Relaxed structures from a DFT study of SF4 adsorbed on bare W(110)

They can include metastable forms and reference structures, such as a clean host or a free molecule. Learned potentials proposed many of the starting structures, and made any amorphous part.

A slab (F4SW64), relaxed in r2SCAN+rVV10 with the first 32 atoms held:
69
Lattice="10.9511 0 0 -3.6504 10.3248 0 0 0 28" pbc="T T F"
W 0.913 1.291 5
W 3.65 1.291 5
W 6.388 1.291 5
W 9.126 1.291 5
W 0 3.872 5
W 2.738 3.872 5
W 5.476 3.872 5
W 8.213 3.872 5
W -0.913 6.453 5
W 1.825 6.453 5
W 4.563 6.453 5
W 7.301 6.453 5
W -1.825 9.034 5
W 0.913 9.034 5
W 3.65 9.034 5
W 6.388 9.034 5
W 0 0 7.235
W 2.738 0 7.235
W 5.476 0 7.235
W 8.213 0 7.235
W -0.913 2.581 7.235
W 1.825 2.581 7.235
W 4.563 2.581 7.235
W 7.301 2.581 7.235
W -1.825 5.162 7.235
W 0.913 5.162 7.235
W 3.65 5.162 7.235
W 6.388 5.162 7.235
W -2.738 7.744 7.235
W 0 7.744 7.235
W 2.738 7.744 7.235
W 5.476 7.744 7.235
W 0.919 1.287 9.472
W 3.658 1.283 9.473
W 6.397 1.294 9.476
W 9.136 1.302 9.452
W -0.009 3.865 9.462
W 2.71 3.878 9.487
W 5.447 3.888 9.478
W 8.204 3.88 9.462
W -0.89 6.433 9.48
W 1.841 6.418 9.473
W 4.557 6.462 9.477
W 7.278 6.473 9.48
W -1.817 9.03 9.466
W 0.92 9.022 9.473
W 3.672 9.028 9.495
W 6.39 9.055 9.473
W 0.008 0.004 11.621
W 1.808 2.549 11.605
W 4.555 2.554 11.619
W 7.287 2.591 11.614
W 10.025 2.571 11.599
W 6.398 5.147 11.594
W 9.125 5.156 11.608
W 2.75 7.737 11.624
W -2.722 7.755 11.61
W -0.002 7.759 11.603
W -0.895 10.312 11.633
W 5.444 0.026 11.689
W 8.244 0.015 11.673
W 3.648 5.146 11.825
W 0.89 5.14 11.855
W 5.546 7.74 11.859
S 3.209 9.342 13.337
F 3.757 5.134 13.7
F 0.886 5.243 13.729
F 5.66 7.485 13.722
F 2.868 9.699 14.961

A slab (F4SW64), relaxed in r2SCAN+rVV10 with the first 32 atoms held:
69
Lattice="10.9511 0 0 -3.6504 10.3248 0 0 0 28" pbc="T T F"
W 0.913 1.291 5
W 3.65 1.291 5
W 6.388 1.291 5
W 9.126 1.291 5
W 0 3.872 5
W 2.738 3.872 5
W 5.476 3.872 5
W 8.213 3.872 5
W -0.913 6.453 5
W 1.825 6.453 5
W 4.563 6.453 5
W 7.301 6.453 5
W -1.825 9.034 5
W 0.913 9.034 5
W 3.65 9.034 5
W 6.388 9.034 5
W 0 0 7.235
W 2.738 0 7.235
W 5.476 0 7.235
W 8.213 0 7.235
W -0.913 2.581 7.235
W 1.825 2.581 7.235
W 4.563 2.581 7.235
W 7.301 2.581 7.235
W -1.825 5.162 7.235
W 0.913 5.162 7.235
W 3.65 5.162 7.235
W 6.388 5.162 7.235
W -2.738 7.744 7.235
W 0 7.744 7.235
W 2.738 7.744 7.235
W 5.476 7.744 7.235
W 0.879 1.31 9.481
W 3.642 1.281 9.454
W 6.379 1.274 9.475
W 9.115 1.299 9.484
W 0.007 3.888 9.46
W 2.773 3.853 9.481
W 5.489 3.854 9.481
W 8.243 3.857 9.505
W 4.571 6.445 9.471
W -0.896 6.465 9.475
W 1.835 6.452 9.465
W 7.321 6.455 9.49
W -1.834 9.032 9.473
W 0.915 9.027 9.471
W 3.644 9.023 9.455
W 6.361 9.048 9.48
W 2.739 0.009 11.594
W 7.307 2.542 11.617
W 1.839 2.587 11.585
W 0.965 5.135 11.612
W 3.675 5.169 11.617
W 6.365 5.206 11.648
W 0.025 7.718 11.645
W 2.72 7.718 11.61
W 5.49 7.72 11.616
W 8.166 7.795 11.64
W -3.625 10.298 11.595
W 1.806 10.3 11.587
W -1.725 5.138 11.68
W 4.528 10.299 11.828
W 4.563 2.548 11.88
W -0.852 2.6 11.874
F -1.561 6.998 13.151
S 7.724 4.17 13.356
F -0.712 2.246 13.718
F 4.691 10.306 13.705
F 4.598 2.645 13.754

A slab (F4SW64), relaxed in r2SCAN+rVV10 with the first 32 atoms held:
69
Lattice="10.9511 0 0 -3.6504 10.3248 0 0 0 28" pbc="T T F"
W 0.913 1.291 5
W 3.65 1.291 5
W 6.388 1.291 5
W 9.126 1.291 5
W 0 3.872 5
W 2.738 3.872 5
W 5.476 3.872 5
W 8.213 3.872 5
W -0.913 6.453 5
W 1.825 6.453 5
W 4.563 6.453 5
W 7.301 6.453 5
W -1.825 9.034 5
W 0.913 9.034 5
W 3.65 9.034 5
W 6.388 9.034 5
W 0 0 7.235
W 2.738 0 7.235
W 5.476 0 7.235
W 8.213 0 7.235
W -0.913 2.581 7.235
W 1.825 2.581 7.235
W 4.563 2.581 7.235
W 7.301 2.581 7.235
W -1.825 5.162 7.235
W 0.913 5.162 7.235
W 3.65 5.162 7.235
W 6.388 5.162 7.235
W -2.738 7.744 7.235
W 0 7.744 7.235
W 2.738 7.744 7.235
W 5.476 7.744 7.235
W 0.913 1.291 9.479
W 3.651 1.289 9.475
W 6.389 1.291 9.475
W 9.126 1.291 9.48
W -0.001 3.871 9.475
W 2.739 3.874 9.479
W 5.468 3.878 9.481
W 8.213 3.871 9.475
W 1.834 6.447 9.481
W -0.912 6.454 9.475
W 4.562 6.45 9.48
W 7.302 6.453 9.476
W -1.824 9.034 9.48
W 0.912 9.033 9.475
W 3.65 9.035 9.476
W 6.388 9.033 9.48
W 0.001 0.001 11.65
W 5.476 0 11.642
W 8.214 0.005 11.644
W 1.817 2.569 11.63
W 4.56 2.566 11.624
W 7.298 2.583 11.643
W 10.034 2.579 11.643
W -1.825 5.163 11.641
W 0.9 5.154 11.624
W 6.403 5.17 11.626
W -2.732 7.746 11.643
W 0.003 7.741 11.643
W 2.74 7.759 11.625
W 5.485 7.756 11.632
W -0.912 10.32 11.643
W 3.65 5.159 11.718
F 3.737 5.279 14.023
F 3.469 3.21 15.021
F 1.687 4.803 14.982
S 3.105 4.609 15.577
F 2.462 3.922 16.893

A slab (F4SW64), relaxed in r2SCAN+rVV10 with the first 32 atoms held:
69
Lattice="10.9511 0 0 -3.6504 10.3248 0 0 0 28" pbc="T T F"
W 0.913 1.291 5
W 3.65 1.291 5
W 6.388 1.291 5
W 9.126 1.291 5
W 0 3.872 5
W 2.738 3.872 5
W 5.476 3.872 5
W 8.213 3.872 5
W -0.913 6.453 5
W 1.825 6.453 5
W 4.563 6.453 5
W 7.301 6.453 5
W -1.825 9.034 5
W 0.913 9.034 5
W 3.65 9.034 5
W 6.388 9.034 5
W 0 0 7.235
W 2.738 0 7.235
W 5.476 0 7.235
W 8.213 0 7.235
W -0.913 2.581 7.235
W 1.825 2.581 7.235
W 4.563 2.581 7.235
W 7.301 2.581 7.235
W -1.825 5.162 7.235
W 0.913 5.162 7.235
W 3.65 5.162 7.235
W 6.388 5.162 7.235
W -2.738 7.744 7.235
W 0 7.744 7.235
W 2.738 7.744 7.235
W 5.476 7.744 7.235
W 0.92 1.285 9.482
W 3.648 1.288 9.48
W 6.389 1.29 9.476
W 9.127 1.291 9.475
W 0 3.871 9.475
W 2.737 3.873 9.477
W 5.475 3.871 9.479
W 8.214 3.872 9.48
W -0.912 6.452 9.476
W 1.826 6.453 9.475
W 4.563 6.453 9.48
W 7.301 6.454 9.479
W -1.824 9.037 9.48
W 0.905 9.04 9.48
W 3.651 9.033 9.475
W 6.387 9.034 9.477
W 5.488 0.007 11.624
W 8.213 -0.001 11.642
W -0.91 2.579 11.642
W 1.828 2.597 11.627
W 4.571 2.593 11.633
W 7.305 2.582 11.643
W 0.913 5.163 11.642
W 3.651 5.167 11.644
W 6.388 5.162 11.649
W 9.126 5.158 11.643
W -0.003 7.729 11.624
W 2.736 7.745 11.642
W 5.471 7.741 11.644
W 8.204 7.732 11.633
W 7.287 10.317 11.627
W -0.911 10.323 11.714
F 2.634 0.076 14.04
F 4.725 0.02 15.013
F -0.341 8.417 15.007
S -0.278 9.854 15.584
F 0.482 9.291 16.899

A slab (F4SW64), relaxed in r2SCAN+rVV10 with the first 32 atoms held:
69
Lattice="10.9511 0 0 -3.6504 10.3248 0 0 0 28" pbc="T T F"
W 0.913 1.291 5
W 3.65 1.291 5
W 6.388 1.291 5
W 9.126 1.291 5
W 0 3.872 5
W 2.738 3.872 5
W 5.476 3.872 5
W 8.213 3.872 5
W -0.913 6.453 5
W 1.825 6.453 5
W 4.563 6.453 5
W 7.301 6.453 5
W -1.825 9.034 5
W 0.913 9.034 5
W 3.65 9.034 5
W 6.388 9.034 5
W 0 0 7.235
W 2.738 0 7.235
W 5.476 0 7.235
W 8.213 0 7.235
W -0.913 2.581 7.235
W 1.825 2.581 7.235
W 4.563 2.581 7.235
W 7.301 2.581 7.235
W -1.825 5.162 7.235
W 0.913 5.162 7.235
W 3.65 5.162 7.235
W 6.388 5.162 7.235
W -2.738 7.744 7.235
W 0 7.744 7.235
W 2.738 7.744 7.235
W 5.476 7.744 7.235
W 0.911 1.288 9.48
W 3.652 1.29 9.476
W 6.389 1.291 9.475
W 9.133 1.285 9.482
W -0.001 3.873 9.477
W 2.737 3.871 9.48
W 5.476 3.872 9.48
W 8.213 3.871 9.475
W -0.912 6.453 9.475
W 1.825 6.453 9.48
W 4.564 6.454 9.479
W 7.301 6.452 9.475
W -1.833 9.04 9.48
W 0.913 9.034 9.475
W 3.649 9.034 9.477
W 6.389 9.037 9.48
W 2.75 0.007 11.625
W 5.475 -0.001 11.642
W -0.911 2.597 11.627
W 1.833 2.593 11.633
W 4.567 2.582 11.643
W 7.303 2.579 11.642
W -1.825 5.163 11.642
W 0.914 5.168 11.644
W 3.651 5.162 11.649
W 6.388 5.159 11.643
W -0.002 7.745 11.642
W 2.733 7.741 11.644
W 5.466 7.732 11.632
W 8.211 7.729 11.624
W 4.548 10.317 11.627
W -3.648 10.323 11.714
F 10.837 0.083 14.039
F 1.984 0.034 14.995
F 7.879 8.422 14.987
S -3.011 9.855 15.575
F -2.235 9.286 16.877

A slab (F4SW64), relaxed in r2SCAN+rVV10 with the first 32 atoms held:
69
Lattice="10.9511 0 0 -3.6504 10.3248 0 0 0 28" pbc="T T F"
W 0.913 1.291 5
W 3.65 1.291 5
W 6.388 1.291 5
W 9.126 1.291 5
W 0 3.872 5
W 2.738 3.872 5
W 5.476 3.872 5
W 8.213 3.872 5
W -0.913 6.453 5
W 1.825 6.453 5
W 4.563 6.453 5
W 7.301 6.453 5
W -1.825 9.034 5
W 0.913 9.034 5
W 3.65 9.034 5
W 6.388 9.034 5
W 0 0 7.235
W 2.738 0 7.235
W 5.476 0 7.235
W 8.213 0 7.235
W -0.913 2.581 7.235
W 1.825 2.581 7.235
W 4.563 2.581 7.235
W 7.301 2.581 7.235
W -1.825 5.162 7.235
W 0.913 5.162 7.235
W 3.65 5.162 7.235
W 6.388 5.162 7.235
W -2.738 7.744 7.235
W 0 7.744 7.235
W 2.738 7.744 7.235
W 5.476 7.744 7.235
W 0.912 1.291 9.48
W 3.651 1.291 9.479
W 6.389 1.289 9.476
W 9.127 1.291 9.475
W -0.001 3.871 9.475
W 2.736 3.872 9.476
W 5.477 3.874 9.479
W 8.205 3.878 9.482
W 4.571 6.447 9.481
W -0.911 6.453 9.476
W 1.826 6.454 9.475
W 7.299 6.45 9.481
W -1.826 9.033 9.48
W 0.913 9.034 9.48
W 3.65 9.033 9.475
W 6.388 9.035 9.476
W 0.001 0.006 11.643
W 2.739 0.001 11.65
W 8.214 0 11.642
W 1.821 2.58 11.644
W 4.554 2.568 11.631
W 7.297 2.567 11.625
W 10.036 2.583 11.643
W -1.811 5.17 11.627
W 0.912 5.163 11.642
W 3.638 5.154 11.624
W 0.005 7.746 11.643
W 2.741 7.741 11.643
W -2.729 7.756 11.633
W 5.478 7.76 11.626
W 1.825 10.32 11.644
W 6.387 5.161 11.719
F 6.477 5.282 14.023
F 6.228 3.212 15.024
F 4.434 4.791 14.989
S 5.855 4.609 15.579
F 5.22 3.918 16.898

A slab (F4SW64), relaxed in r2SCAN+rVV10 with the first 32 atoms held:
69
Lattice="10.9511 0 0 -3.6504 10.3248 0 0 0 28" pbc="T T F"
W 0.913 1.291 5
W 3.65 1.291 5
W 6.388 1.291 5
W 9.126 1.291 5
W 0 3.872 5
W 2.738 3.872 5
W 5.476 3.872 5
W 8.213 3.872 5
W -0.913 6.453 5
W 1.825 6.453 5
W 4.563 6.453 5
W 7.301 6.453 5
W -1.825 9.034 5
W 0.913 9.034 5
W 3.65 9.034 5
W 6.388 9.034 5
W 0 0 7.235
W 2.738 0 7.235
W 5.476 0 7.235
W 8.213 0 7.235
W -0.913 2.581 7.235
W 1.825 2.581 7.235
W 4.563 2.581 7.235
W 7.301 2.581 7.235
W -1.825 5.162 7.235
W 0.913 5.162 7.235
W 3.65 5.162 7.235
W 6.388 5.162 7.235
W -2.738 7.744 7.235
W 0 7.744 7.235
W 2.738 7.744 7.235
W 5.476 7.744 7.235
W 4.553 6.435 9.431
W 0.931 1.319 9.458
W 3.651 1.302 9.477
W 6.402 1.281 9.483
W 9.13 1.292 9.494
W -0.001 3.878 9.504
W 2.739 3.871 9.503
W 5.477 3.863 9.483
W 8.227 3.864 9.478
W 1.818 6.446 9.461
W -0.946 6.47 9.493
W 7.293 6.456 9.499
W -1.827 9.046 9.49
W 0.909 9.034 9.47
W 3.659 9.024 9.48
W 6.393 9.031 9.48
W 0.007 0.016 11.584
W 2.71 0.04 11.649
W 5.517 0.001 11.619
W 4.591 2.516 11.631
W 7.345 2.551 11.639
W 6.324 5.115 11.596
W 3.678 5.179 11.647
W 0.855 5.271 11.618
W 0.07 7.738 11.614
W 5.416 7.656 11.639
W 2.717 7.768 11.608
W 1.82 2.468 11.738
W 9.986 2.654 11.705
W -1.781 5.154 11.695
W 4.582 10.291 11.708
W 8.114 7.713 11.789
F 2.146 4.377 13.048
F -1.106 8.649 13.099
F 0.395 2.463 13.308
F 8.496 6.311 13.332
S 6.332 9.064 13.365

A slab (F4SW64), relaxed in r2SCAN+rVV10 with the first 32 atoms held:
69
Lattice="10.9511 0 0 -3.6504 10.3248 0 0 0 28" pbc="T T F"
W 0.913 1.291 5
W 3.65 1.291 5
W 6.388 1.291 5
W 9.126 1.291 5
W 0 3.872 5
W 2.738 3.872 5
W 5.476 3.872 5
W 8.213 3.872 5
W -0.913 6.453 5
W 1.825 6.453 5
W 4.563 6.453 5
W 7.301 6.453 5
W -1.825 9.034 5
W 0.913 9.034 5
W 3.65 9.034 5
W 6.388 9.034 5
W 0 0 7.235
W 2.738 0 7.235
W 5.476 0 7.235
W 8.213 0 7.235
W -0.913 2.581 7.235
W 1.825 2.581 7.235
W 4.563 2.581 7.235
W 7.301 2.581 7.235
W -1.825 5.162 7.235
W 0.913 5.162 7.235
W 3.65 5.162 7.235
W 6.388 5.162 7.235
W -2.738 7.744 7.235
W 0 7.744 7.235
W 2.738 7.744 7.235
W 5.476 7.744 7.235
W 4.582 6.463 9.437
W 0.897 1.268 9.459
W 3.64 1.288 9.461
W 6.368 1.312 9.469
W 9.133 1.286 9.484
W -0.003 3.871 9.499
W 2.739 3.869 9.49
W 5.462 3.884 9.524
W 8.212 3.877 9.505
W -0.897 6.434 9.49
W 1.839 6.442 9.486
W 7.304 6.448 9.495
W -1.829 9.029 9.474
W 0.915 9.034 9.461
W 3.652 9.042 9.47
W 6.386 9.034 9.487
W 2.743 0 11.616
W 8.105 0.016 11.611
W 1.859 2.532 11.606
W 7.336 2.487 11.623
W 0.023 7.739 11.628
W 2.726 7.748 11.608
W 5.502 7.719 11.641
W -2.662 7.798 11.596
W 1.797 10.315 11.603
W 0.094 0.044 11.725
W 4.527 2.554 11.727
W 9.947 2.597 11.687
W -1.745 5.094 11.724
W 0.906 5.151 11.706
W 3.706 5.285 11.653
W 6.395 5.309 11.722
F 6.066 3.26 13.114
F 5.694 9.416 13.055
F -0.329 1.403 13.295
F 7.802 5.271 13.293
S 2.615 4.004 13.353

A slab (F4SW64), relaxed in rev-vdW-DF2 with the first 32 atoms held:
69
Lattice="10.9873 0 0 -3.6624 10.3589 0 0 0 28.0924" pbc="T T F"
W 0.916 1.295 5.016
W 3.662 1.295 5.016
W 6.409 1.295 5.016
W 9.156 1.295 5.016
W 0 3.885 5.016
W 2.747 3.885 5.016
W 5.494 3.885 5.016
W 8.24 3.885 5.016
W -0.916 6.474 5.016
W 1.831 6.474 5.016
W 4.578 6.474 5.016
W 7.325 6.474 5.016
W -1.831 9.064 5.016
W 0.916 9.064 5.016
W 3.662 9.064 5.016
W 6.409 9.064 5.016
W 0 0 7.259
W 2.747 0 7.259
W 5.494 0 7.259
W 8.24 0 7.259
W -0.916 2.59 7.259
W 1.831 2.59 7.259
W 4.578 2.59 7.259
W 7.325 2.59 7.259
W -1.831 5.179 7.259
W 0.916 5.179 7.259
W 3.662 5.179 7.259
W 6.409 5.179 7.259
W -2.747 7.77 7.259
W 0 7.77 7.259
W 2.747 7.77 7.259
W 5.494 7.77 7.259
W 0.883 1.307 9.524
W 3.65 1.282 9.476
W 6.365 1.295 9.468
W 9.148 1.303 9.53
W -0.012 3.9 9.5
W 2.772 3.862 9.514
W 5.477 3.889 9.547
W 8.241 3.886 9.506
W -0.898 6.493 9.46
W 1.866 6.457 9.501
W 4.601 6.464 9.53
W 7.334 6.473 9.529
W -1.846 9.074 9.504
W 0.919 9.054 9.491
W 3.674 9.054 9.5
W 6.409 9.069 9.509
W 2.735 0.014 11.642
W 7.275 2.543 11.637
W 1.829 2.595 11.611
W 0.915 5.177 11.633
W -2.693 7.834 11.638
W 0.016 7.764 11.644
W 2.752 7.753 11.647
W 1.801 10.347 11.62
W 4.522 10.309 11.631
W 0.017 0.027 11.723
W -1.759 5.244 11.67
W 6.487 5.215 11.739
W 5.479 7.782 11.713
W 10.04 2.618 11.788
W 4.564 2.531 11.883
W 3.629 5.16 11.867
F 10.428 1.224 13.392
S 8.227 3.886 13.396
F 6.063 6.602 13.36
F 4.629 2.601 13.774
F 3.676 5.214 13.753

A slab (F4SW64), relaxed in vdW-DF2 with the first 32 atoms held:
69
Lattice="11.2424 0 0 -3.7475 10.5994 0 0 0 28.7448" pbc="T T F"
W 0.937 1.325 5.133
W 3.747 1.325 5.133
W 6.558 1.325 5.133
W 9.369 1.325 5.133
W 0 3.975 5.133
W 2.811 3.975 5.133
W 5.622 3.975 5.133
W 8.431 3.975 5.133
W -0.937 6.625 5.133
W 1.873 6.625 5.133
W 4.684 6.625 5.133
W 7.495 6.625 5.133
W -1.874 9.274 5.133
W 0.937 9.274 5.133
W 3.747 9.274 5.133
W 6.558 9.274 5.133
W 0 0 7.428
W 2.811 0 7.428
W 5.622 0 7.428
W 8.431 0 7.428
W -0.937 2.65 7.428
W 1.873 2.65 7.428
W 4.684 2.65 7.428
W 7.495 2.65 7.428
W -1.874 5.299 7.428
W 0.937 5.299 7.428
W 3.747 5.299 7.428
W 6.558 5.299 7.428
W -2.811 7.95 7.428
W 0 7.95 7.428
W 2.811 7.95 7.428
W 5.622 7.95 7.428
W 0.93 1.332 9.704
W 3.749 1.299 9.72
W 9.342 1.344 9.712
W -0.004 3.986 9.715
W 2.834 3.955 9.72
W 8.433 3.984 9.74
W -0.919 6.622 9.722
W 1.904 6.602 9.739
W 7.495 6.631 9.746
W -1.872 9.269 9.725
W 0.953 9.257 9.717
W 3.75 9.27 9.729
W 6.569 9.285 9.689
W 6.532 1.326 9.754
W 5.624 3.959 9.81
W 4.679 6.617 9.764
W 8.432 0.015 11.894
W 11.218 0.014 11.917
W 1.854 2.607 11.89
W -0.938 2.656 11.913
W 0.948 5.269 11.922
W 6.675 5.404 11.947
W 0.022 7.933 11.924
W -2.794 8.031 11.914
W -0.983 10.556 11.897
W -1.794 5.313 11.991
W 2.767 7.99 11.985
W 5.684 7.998 11.984
W 1.902 10.546 11.989
W 4.581 2.59 12.055
W 7.579 2.609 12.131
W 3.731 5.237 12.071
F 5.096 1.16 13.658
F 4.465 3.95 13.703
F 8.06 5.438 13.652
S 4.208 7.064 13.761
F 7.394 2.74 14.043

A slab (F4SW64), relaxed in rev-vdW-DF2 with the first 32 atoms held:
69
Lattice="10.9873 0 0 -3.6624 10.3589 0 0 0 28.0924" pbc="T T F"
W 0.916 1.295 5.016
W 3.662 1.295 5.016
W 6.409 1.295 5.016
W 9.156 1.295 5.016
W 0 3.885 5.016
W 2.747 3.885 5.016
W 5.494 3.885 5.016
W 8.24 3.885 5.016
W -0.916 6.474 5.016
W 1.831 6.474 5.016
W 4.578 6.474 5.016
W 7.325 6.474 5.016
W -1.831 9.064 5.016
W 0.916 9.064 5.016
W 3.662 9.064 5.016
W 6.409 9.064 5.016
W 0 0 7.259
W 2.747 0 7.259
W 5.494 0 7.259
W 8.24 0 7.259
W -0.916 2.59 7.259
W 1.831 2.59 7.259
W 4.578 2.59 7.259
W 7.325 2.59 7.259
W -1.831 5.179 7.259
W 0.916 5.179 7.259
W 3.662 5.179 7.259
W 6.409 5.179 7.259
W -2.747 7.77 7.259
W 0 7.77 7.259
W 2.747 7.77 7.259
W 5.494 7.77 7.259
W 0.905 1.28 9.49
W 3.65 1.294 9.488
W 6.402 1.31 9.503
W 9.159 1.301 9.512
W -0.003 3.885 9.526
W 2.754 3.882 9.522
W 8.245 3.888 9.536
W -0.907 6.46 9.515
W 1.845 6.461 9.514
W 4.596 6.478 9.466
W 7.324 6.474 9.521
W -1.835 9.058 9.489
W 0.915 9.06 9.483
W 3.668 9.065 9.501
W 6.402 9.069 9.519
W 5.492 3.89 9.551
W 2.762 0.011 11.649
W 2.709 7.732 11.627
W -2.714 7.86 11.638
W 1.793 10.306 11.623
W 0.104 0.046 11.68
W 7.356 2.459 11.692
W 1.9 2.573 11.653
W 9.995 2.597 11.723
W 0.878 5.189 11.736
W 3.727 5.248 11.702
W 6.391 5.325 11.71
W -0.003 7.766 11.658
W 5.526 7.754 11.706
W 4.469 10.329 11.681
W 4.597 2.55 11.755
W -1.776 5.12 11.75
F 10.531 1.283 13.323
F 6.038 2.822 13.316
F 7.751 5.135 13.32
F 5.131 9.144 13.301
S 2.401 4.157 13.424

A slab (F4SW64), relaxed in vdW-DF2 with the first 32 atoms held:
69
Lattice="11.2424 0 0 -3.7475 10.5994 0 0 0 28.7448" pbc="T T F"
W 0.937 1.325 5.133
W 3.747 1.325 5.133
W 6.558 1.325 5.133
W 9.369 1.325 5.133
W 0 3.975 5.133
W 2.811 3.975 5.133
W 5.622 3.975 5.133
W 8.431 3.975 5.133
W -0.937 6.625 5.133
W 1.873 6.625 5.133
W 4.684 6.625 5.133
W 7.495 6.625 5.133
W -1.874 9.274 5.133
W 0.937 9.274 5.133
W 3.747 9.274 5.133
W 6.558 9.274 5.133
W 0 0 7.428
W 2.811 0 7.428
W 5.622 0 7.428
W 8.431 0 7.428
W -0.937 2.65 7.428
W 1.873 2.65 7.428
W 4.684 2.65 7.428
W 7.495 2.65 7.428
W -1.874 5.299 7.428
W 0.937 5.299 7.428
W 3.747 5.299 7.428
W 6.558 5.299 7.428
W -2.811 7.95 7.428
W 0 7.95 7.428
W 2.811 7.95 7.428
W 5.622 7.95 7.428
W 0.93 1.312 9.724
W 3.736 1.322 9.706
W 6.555 1.341 9.721
W 9.375 1.329 9.737
W -0.932 6.61 9.738
W 1.889 6.609 9.736
W 4.7 6.627 9.692
W 7.489 6.624 9.748
W -1.878 9.267 9.709
W 0.934 9.272 9.701
W 3.755 9.275 9.725
W 6.549 9.283 9.746
W -0.003 3.974 9.753
W 2.817 3.972 9.756
W 5.618 3.984 9.78
W 8.434 3.98 9.762
W 2.824 0.018 11.922
W 1.983 2.644 11.948
W 2.77 7.904 11.895
W -0.005 7.957 11.928
W -2.777 8.062 11.911
W 1.835 10.536 11.893
W 0.133 0.041 11.961
W 7.554 2.499 11.968
W 4.703 2.575 12.01
W 10.212 2.674 11.999
W -1.804 5.23 12.026
W 0.868 5.335 12.01
W 3.804 5.378 12.002
W 6.507 5.474 12
W 5.657 7.924 11.982
W 4.551 10.578 11.958
F -0.433 1.337 13.617
F 6.184 2.92 13.589
F 7.928 5.279 13.613
F 5.261 9.373 13.596
S 2.361 4.321 13.755
